Relaxed crystal structures

Ba4PtBi2 (I-42d), relaxed in r2SCAN+rVV10:
{"group": "I-42d", "cell": {"a": 10.267, "c": 10.356}, "sites": [["Ba", "16e", 0.0703, 0.3121, 0.9501], ["Bi", "8d", 0.3796, 0.25, 0.125], ["Pt", "4a", 0, 0, 0]]}

Ba4PtSb2 (I-42d), relaxed in r2SCAN+rVV10:
{"group": "I-42d", "cell": {"a": 10.17, "c": 10.233}, "sites": [["Ba", "16e", 0.0711, 0.3143, 0.9491], ["Sb", "8d", 0.3783, 0.25, 0.125], ["Pt", "4a", 0, 0, 0]]}

Ba4PtP2 (I-42d), relaxed in r2SCAN+rVV10:
{"group": "I-42d", "cell": {"a": 9.673, "c": 9.641}, "sites": [["Ba", "16e", 0.0705, 0.3186, 0.9405], ["P", "8d", 0.3759, 0.25, 0.125], ["Pt", "4a", 0, 0, 0]]}

Ba4Pt2Si (I-42d), relaxed in r2SCAN+rVV10:
{"group": "I-42d", "cell": {"a": 9.713, "c": 9.714}, "sites": [["Ba", "16e", 0.0659, 0.3197, 0.9399], ["Pt", "8d", 0.3767, 0.25, 0.125], ["Si", "4a", 0, 0, 0]]}

Ba4PdP2 (I-42d), relaxed in r2SCAN+rVV10:
{"group": "I-42d", "cell": {"a": 9.713, "c": 9.706}, "sites": [["Ba", "16e", 0.0712, 0.3196, 0.9388], ["P", "8d", 0.3743, 0.25, 0.125], ["Pd", "4a", 0, 0, 0]]}

Ba4PdSb2 (I-42d), relaxed in r2SCAN+rVV10:
{"group": "I-42d", "cell": {"a": 10.234, "c": 10.295}, "sites": [["Ba", "16e", 0.0722, 0.3166, 0.9473], ["Sb", "8d", 0.3759, 0.25, 0.125], ["Pd", "4a", 0, 0, 0]]}

Ba4PdSb2 (I-42d), relaxed in r2SCAN:
{"group": "I-42d", "cell": {"a": 10.311, "c": 10.408}, "sites": [["Ba", "16e", 0.0715, 0.3153, 0.9452], ["Sb", "8d", 0.3747, 0.25, 0.125], ["Pd", "4a", 0, 0, 0]]}

Ba4NiP2 (I-42d), relaxed in r2SCAN:
{"group": "I-42d", "cell": {"a": 9.699, "c": 9.789}, "sites": [["Ba", "16e", 0.0697, 0.3149, 0.9368], ["P", "8d", 0.3748, 0.25, 0.125], ["Ni", "4a", 0, 0, 0]]}

Ba4Pd2Ge (I-42d), relaxed in r2SCAN:
{"group": "I-42d", "cell": {"a": 9.922, "c": 9.909}, "sites": [["Ba", "16e", 0.0626, 0.3169, 0.941], ["Pd", "8d", 0.3792, 0.25, 0.125], ["Ge", "4a", 0, 0, 0]]}

Ba4PdAs2 (I-42d), relaxed in r2SCAN+rVV10:
{"group": "I-42d", "cell": {"a": 9.852, "c": 9.852}, "sites": [["Ba", "16e", 0.0715, 0.3188, 0.9412], ["As", "8d", 0.3742, 0.25, 0.125], ["Pd", "4a", 0, 0, 0]]}

Ba4PdAs2 (Cc), relaxed in r2SCAN+rVV10:
{"group": "Cc", "cell": {"a": 9.852, "b": 13.959, "c": 8.499, "beta": 125.18}, "sites": [["Ba", "4a", 0, 0.0034, 0], ["Ba", "4a", 0.0682, 0.4358, 0.8621], ["Ba", "4a", 0.1122, 0.2512, 0.2276], ["Ba", "4a", 0.3218, 0.1777, 0.8633], ["Pd", "4a", 0.4408, 0.3115, 0.2394], ["As", "4a", 0.2515, 0.3736, 0.6166], ["As", "4a", 0.3107, 0.0631, 0.4869]]}

Ba4PdAs2 (R-3m), relaxed in r2SCAN+rVV10:
{"group": "R-3m", "cell": {"a": 5.364, "c": 29.184}, "sites": [["Pd", "3a", 0, 0, 0], ["As", "6c", 0, 0, 0.0859], ["Ba", "6c", 0, 0, 0.1996], ["Ba", "6c", 0, 0, 0.378]]}
